Relaxed structures: Pm-3m SrTl(110) on Cmcm Al2TiO5(010)

3 cells of SrTl(110) on 2 of Al2TiO5(010), with [1-11] along [100]; the film is strained by +2.8% and −2.4% in the plane and +0.2% along its normal. The learned potential PET-MAD placed the film on the substrate, for up to three pairs of terminations. DFT then relaxed up to 6 Å on each side of the interface, with the rest of the substrate held and the rest of the film rigid, and the same atoms of each slab alone.

The interface (32 Al, 80 O, 15 Sr, 16 Ti and 15 Tl atoms), relaxed in r2SCAN+rVV10:
158
Lattice="7.1802 0 0 0 9.6411 0 0 0 44.8" pbc="T T F"
O 3.589 0.972 6.679
O 7.179 0.972 6.679
O 3.586 3.851 6.676
O 7.177 3.851 6.676
Ti 3.589 2.413 7.701
Ti 7.179 2.413 7.701
Al 3.589 5.256 7.753
Al 7.179 5.256 7.753
Al 0 9.207 7.757
Al 3.59 9.207 7.757
O 1.794 5.519 7.947
O 5.384 5.519 7.947
O 1.795 8.951 7.951
O 5.385 8.951 7.951
O 3.589 7.234 8.401
O 7.179 7.234 8.401
O 1.794 2.412 8.638
O 5.384 2.412 8.638
Ti 1.795 7.231 9.221
Ti 5.385 7.231 9.221
O 3.589 0.617 9.263
O 7.179 0.617 9.263
O 3.589 4.205 9.26
O 7.179 4.205 9.26
Al 1.793 0.648 9.633
Al 5.384 0.648 9.633
Al 1.793 4.171 9.632
Al 5.383 4.171 9.632
O 1.794 5.931 10.493
O 5.384 5.931 10.493
O 1.793 8.529 10.495
O 5.383 8.529 10.495
O 1.794 1.138 11.367
O 5.384 1.138 11.367
O 1.794 3.681 11.367
O 5.384 3.681 11.367
Al 1.795 5.361 12.242
Al 5.385 5.361 12.242
Al 1.795 9.101 12.242
Al 5.385 9.101 12.242
Ti 1.795 2.41 12.657
Ti 5.385 2.41 12.657
O 0 5.46 12.678
O 3.59 5.46 12.678
O 0 9.002 12.678
O 3.59 9.002 12.678
O 1.795 7.231 13.12
O 5.385 7.231 13.12
O 0 2.41 13.407
O 3.59 2.41 13.407
O 1.795 0.639 13.849
O 5.385 0.639 13.849
O 1.795 4.182 13.849
O 5.385 4.182 13.849
Ti 0 7.231 13.87
Ti 3.59 7.231 13.87
Al 0 0.54 14.286
Al 3.59 0.54 14.286
Al 0 4.28 14.286
Al 3.59 4.28 14.286
O 0 5.948 15.18
O 3.59 5.948 15.18
O 0 8.514 15.18
O 3.59 8.514 15.18
O 0 1.127 16.011
O 3.59 1.127 16.011
O 0 3.693 16.011
O 3.59 3.693 16.011
Al 0 5.361 16.905
Al 3.59 5.361 16.905
Al 0 9.101 16.905
Al 3.59 9.101 16.905
Ti 0 2.41 17.321
Ti 3.59 2.41 17.321
O 1.795 5.46 17.342
O 5.385 5.46 17.342
O 1.795 9.002 17.342
O 5.385 9.002 17.342
O 0 7.231 17.784
O 3.59 7.231 17.784
O 1.795 2.41 18.071
O 5.385 2.41 18.071
O 0 0.639 18.513
O 3.59 0.639 18.513
O 0 4.182 18.513
O 3.59 4.182 18.513
Ti 1.795 7.231 18.534
Ti 5.385 7.231 18.534
Al 1.795 0.54 18.95
Al 5.385 0.54 18.95
Al 1.795 4.28 18.95
Al 5.385 4.28 18.95
O 5.369 5.951 19.842
O 5.402 8.509 19.844
O 1.828 5.953 19.852
O 1.764 8.507 19.851
O 1.75 1.111 20.677
O 5.426 1.101 20.733
O 1.841 3.707 20.677
O 5.346 3.72 20.736
Al 5.359 5.424 21.542
Al 5.412 9.042 21.547
Al 1.856 5.386 21.559
Al 1.737 9.072 21.559
Ti 1.796 2.409 21.966
Ti 5.386 2.409 22.017
O 7.167 5.436 21.954
O 3.6 9.021 21.954
O 3.63 5.475 22.083
O 7.146 8.976 22.081
O 1.798 7.224 22.489
O 5.385 7.228 22.523
O 3.582 2.287 22.718
O 0.01 2.532 22.714
O 1.748 0.641 23.176
O 1.842 4.178 23.174
Ti -0.001 7.17 23.3
Ti 3.593 7.286 23.304
Al 3.548 0.507 23.387
O 5.398 0.676 23.393
O 5.376 4.127 23.415
Al 0.043 4.309 23.386
Al 0.024 0.404 23.762
Al 3.567 4.407 23.757
O 0.094 5.712 24.559
O 3.452 6.048 24.595
O 0.149 8.402 24.593
O 3.497 8.743 24.56
Sr 1.789 7.211 26.139
Sr 4.635 0.473 26.34
Sr 6.093 4.327 26.306
Tl 0.696 1.329 26.501
Tl 2.859 3.466 26.489
Tl 5.385 7.219 27.417
Tl 5.394 2.402 29.127
Tl 0.33 5.598 29.306
Tl 3.261 8.823 29.324
Sr 1.8 2.393 29.466
Sr 3.84 5.459 29.545
Sr 6.934 8.971 29.546
Tl 0.599 0.789 32.347
Sr 4.189 0.789 32.347
Tl 2.993 4.003 32.347
Sr 6.583 4.003 32.347
Sr 1.796 7.216 32.347
Tl 5.386 7.216 32.347
Sr 1.797 2.396 35.156
Sr 4.19 5.61 35.156
Sr 6.584 8.824 35.156
Tl 5.388 2.397 35.307
Tl 0.602 5.611 35.307
Tl 2.995 8.824 35.307
Tl 0.607 0.785 37.953
Tl 3.001 3.998 37.953
Tl 5.394 7.212 37.953
Sr 4.19 0.781 38.132
Sr 6.584 3.995 38.132
Sr 1.797 7.209 38.132

The strained slab of Pm-3m SrTl(110) alone (15 Sr and 15 Tl atoms), relaxed in r2SCAN+rVV10:
30
Lattice="7.1802 0 0 0 9.6411 0 0 0 25.6" pbc="T T F"
Sr 4.193 0.786 7.022
Sr 6.58 4.001 7.027
Sr 1.794 7.214 7.026
Tl 0.605 0.79 7.134
Tl 2.991 3.999 7.136
Tl 5.384 7.213 7.139
Tl 5.385 2.395 9.794
Tl 0.597 5.609 9.795
Tl 2.996 8.824 9.792
Sr 1.795 2.395 9.96
Sr 4.186 5.609 9.961
Sr 6.585 8.824 9.958
Tl 0.596 0.79 12.801
Sr 4.186 0.79 12.801
Tl 2.989 4.004 12.801
Sr 6.579 4.004 12.801
Sr 1.793 7.218 12.801
Tl 5.383 7.218 12.801
Sr 1.794 2.397 15.61
Sr 4.187 5.611 15.61
Sr 6.581 8.825 15.61
Tl 5.385 2.398 15.761
Tl 0.598 5.612 15.761
Tl 2.992 8.826 15.761
Tl 0.604 0.786 18.407
Tl 2.998 4 18.407
Tl 5.391 7.213 18.407
Sr 4.187 0.782 18.586
Sr 6.58 3.996 18.586
Sr 1.794 7.21 18.586
